Relaxed point defects in ZnAs2O4 (P21/c)

Each is one defect in a periodic cell, named by the atoms that it adds and removes. Nearby atoms may have rearranged, and its site needn't be the most stable one. Unless it was free, the lattice is the bulk crystal's, which may come from another functional.

One interstitial H atom (As32HO64Zn16, charge -1), loosely relaxed in r2SCAN+rVV10:
113
Lattice="0 -9.9785 0 9.0625 -4.9892 -0.0198 -0.2871 0 17.4671" pbc="T T T"
O 1.734 -1.977 1.342
O 8.422 -8.026 1.361
O 6.179 -6.805 1.383
O 6.366 -11.837 1.49
O 3.922 -8.078 1.471
O 1.744 -6.772 1.464
As 4.436 -6.344 1.547
As 0.05 -1.372 1.516
As 6.897 -13.607 1.634
As 4.646 -11.346 1.575
As 2.142 -8.523 1.583
As 6.714 -8.527 1.558
As 0.026 -6.118 1.6
As 2.37 -3.691 1.57
O 4.115 -3.07 1.573
O 8.6 -13.212 1.673
H 0.734 -4.709 1.833
O 4.47 -11.108 3.338
O 2.145 -8.671 3.349
O 6.703 -8.621 3.329
O 4.383 -6.199 3.32
O 9.003 -6.234 3.271
O 8.903 -11.133 3.37
O 2.289 -3.714 3.354
O 6.675 -3.731 3.406
Zn 7.86 -12.454 4.314
Zn 1.018 -9.944 4.291
Zn 5.621 -9.903 4.328
Zn 7.894 -7.437 4.349
Zn 5.527 -4.979 4.317
Zn 1.069 -4.932 4.282
Zn 3.398 -2.431 4.328
Zn 3.313 -7.47 4.365
O 2.199 -11.176 5.32
O 6.72 -6.207 5.344
O 6.733 -11.176 5.356
O -0.054 -8.692 5.394
O 4.48 -8.672 5.398
O 2.197 -6.186 5.357
O -0.029 -3.677 5.394
O 4.475 -3.687 5.412
As 8.909 -13.856 7.122
As 2.12 -11.096 7.074
As 6.66 -11.078 7.104
As 8.913 -8.851 7.127
As 2.112 -6.104 7.109
As 6.65 -6.103 7.099
O 4.918 -10.591 7.219
As 4.37 -8.859 7.152
O 0.377 -5.601 7.219
O 4.914 -5.611 7.218
As 4.372 -3.873 7.159
O 0.383 -0.63 7.202
O 2.636 -9.361 7.282
O 7.174 -9.336 7.272
O 2.638 -4.373 7.313
O 7.174 -4.37 7.282
O 1.613 -10.626 10.204
O 6.146 -10.619 10.192
O 1.612 -5.634 10.211
O 6.147 -5.626 10.191
O 8.405 -14.359 10.262
As 4.407 -11.105 10.307
O 3.868 -9.37 10.274
O 8.403 -9.369 10.262
As 2.125 -8.887 10.347
As 6.662 -8.882 10.342
As -0.128 -6.119 10.314
As 4.406 -6.113 10.296
O 3.87 -4.377 10.274
As 2.128 -3.896 10.35
As 6.665 -3.889 10.338
As -0.128 -1.13 10.311
O 8.808 -6.314 12.048
O 4.291 -11.296 12.065
O 8.805 -11.302 12.051
O 2.042 -8.776 12.107
O 6.58 -8.774 12.102
O 4.283 -6.31 12.052
O 2.055 -3.78 12.111
O 6.584 -3.777 12.099
Zn 5.438 -12.51 13.094
Zn 3.195 -10.025 13.121
Zn 7.728 -10.025 13.117
Zn 0.884 -7.534 13.094
Zn 5.415 -7.535 13.078
Zn 3.216 -5.027 13.12
Zn 7.73 -5.034 13.113
Zn 0.887 -2.545 13.092
O 6.585 -11.264 14.102
O -0.178 -8.823 14.149
O 4.349 -8.818 14.131
O 2.062 -6.28 14.073
O 6.569 -6.276 14.073
O -0.173 -3.834 14.145
O 4.367 -3.819 14.137
O 2.047 -1.293 14.089
As 1.969 -6.384 15.836
As 6.489 -6.391 15.837
As 8.769 -13.588 15.893
O 4.765 -11.87 15.931
As 6.508 -11.379 15.871
As 4.215 -8.611 15.892
As 8.75 -8.612 15.886
O 7.005 -8.133 15.947
O 0.227 -6.862 15.872
O 4.746 -6.876 15.893
As 4.23 -3.623 15.902
O 0.218 -1.888 15.902
As 1.964 -1.407 15.855
O 7.029 -13.115 15.99
O 2.476 -8.126 15.971
O 2.489 -3.141 15.973

One interstitial H atom (As32HO64Zn16, atomic moments summing to 0.6 μB), loosely relaxed in r2SCAN+rVV10:
113
Lattice="0 -9.9785 0 9.0625 -4.9892 -0.0198 -0.2871 0 17.4671" pbc="T T T"
O 6.239 -6.829 1.436
O 6.245 -11.827 1.461
O 3.965 -8.062 1.502
O 8.501 -8.078 1.51
O 1.69 -6.824 1.5
O 3.963 -3.062 1.485
O 1.697 -1.819 1.464
As 9.001 -11.379 1.607
As 4.515 -11.313 1.561
As 2.228 -8.556 1.617
As 6.76 -8.565 1.6
As 4.505 -6.332 1.572
As 9.016 -6.337 1.552
As 2.228 -3.557 1.607
As 6.723 -13.567 1.725
O 8.47 -13.103 1.851
O 4.382 -11.123 3.316
O 8.906 -11.056 3.345
O 4.384 -6.172 3.332
O 8.886 -6.135 3.308
O 2.163 -8.674 3.378
O 6.677 -8.656 3.36
O 2.178 -3.661 3.367
O 6.536 -13.6 3.47
Zn 0.988 -9.909 4.328
Zn 5.536 -9.909 4.332
Zn 7.84 -12.392 4.372
Zn 3.297 -7.429 4.396
Zn 7.829 -7.419 4.381
Zn 1.026 -4.889 4.362
Zn 5.465 -4.949 4.402
Zn 3.322 -2.412 4.389
O 2.149 -11.146 5.34
O 6.692 -11.138 5.352
O 4.45 -8.652 5.4
O -0.084 -8.639 5.396
O 6.672 -6.181 5.362
O 2.174 -6.148 5.367
O 4.4 -3.653 5.444
O -0.07 -3.63 5.423
As 8.873 -13.816 7.134
As 2.084 -11.059 7.099
As 6.625 -11.052 7.111
As 2.078 -6.082 7.13
As 6.617 -6.068 7.122
O 4.884 -10.571 7.211
As 4.345 -8.836 7.159
As 8.876 -8.829 7.159
O 0.341 -5.581 7.209
O 4.877 -5.578 7.214
As 4.324 -3.844 7.201
O 0.348 -0.585 7.202
O 2.608 -9.329 7.277
O 7.138 -9.314 7.281
O 2.594 -4.353 7.341
O 7.138 -4.33 7.266
O 6.18 -5.631 10.114
O 8.439 -14.376 10.227
O 6.195 -10.651 10.159
O 1.653 -10.647 10.204
O 3.928 -9.43 10.164
O 1.645 -5.638 10.203
O 3.901 -4.399 10.249
As -0.093 -1.154 10.231
As 4.464 -11.156 10.278
O 8.431 -9.375 10.252
As 2.198 -8.911 10.293
As -0.096 -6.123 10.3
As 4.45 -6.134 10.28
As 2.165 -3.902 10.347
As 6.701 -3.896 10.278
As 6.687 -8.908 10.354
O 8.786 -6.427 11.948
O 4.345 -11.306 12.049
O 8.844 -11.313 12.035
O 2.221 -8.742 12.042
O 4.381 -6.306 12.039
O 6.586 -3.799 12.037
O 6.587 -8.853 12.114
O 2.116 -3.781 12.113
Zn 0.964 -7.545 13.005
Zn 7.696 -5.1 12.983
Zn 0.915 -2.556 13.047
Zn 5.49 -12.529 13.062
Zn 7.78 -10.059 13.126
Zn 3.288 -10.03 13.09
Zn 5.454 -7.576 13.071
Zn 3.294 -5.036 13.089
O 0.053 -9.062 13.832
H 0.749 -9.756 13.94
O 2.138 -6.306 14.008
O 6.69 -11.364 14.102
O 1.944 -11.136 14.067
O 6.61 -6.314 14.05
O -0.158 -3.808 14.138
O 4.431 -3.832 14.125
O 4.409 -8.847 14.16
O 0.252 -6.907 15.693
As 1.98 -6.395 15.757
As 6.53 -6.373 15.809
As 1.966 -1.38 15.848
O 4.804 -11.859 15.898
As 6.556 -11.388 15.864
As 4.259 -8.598 15.911
As 8.772 -8.614 15.877
O 4.783 -6.861 15.9
As 4.252 -3.606 15.872
O 2.509 -3.106 15.88
O 2.512 -8.126 15.981
O 7.043 -8.114 15.998
O 0.244 -1.886 15.967
O 7.063 -13.114 16.138
As -0.247 -8.53 16.377
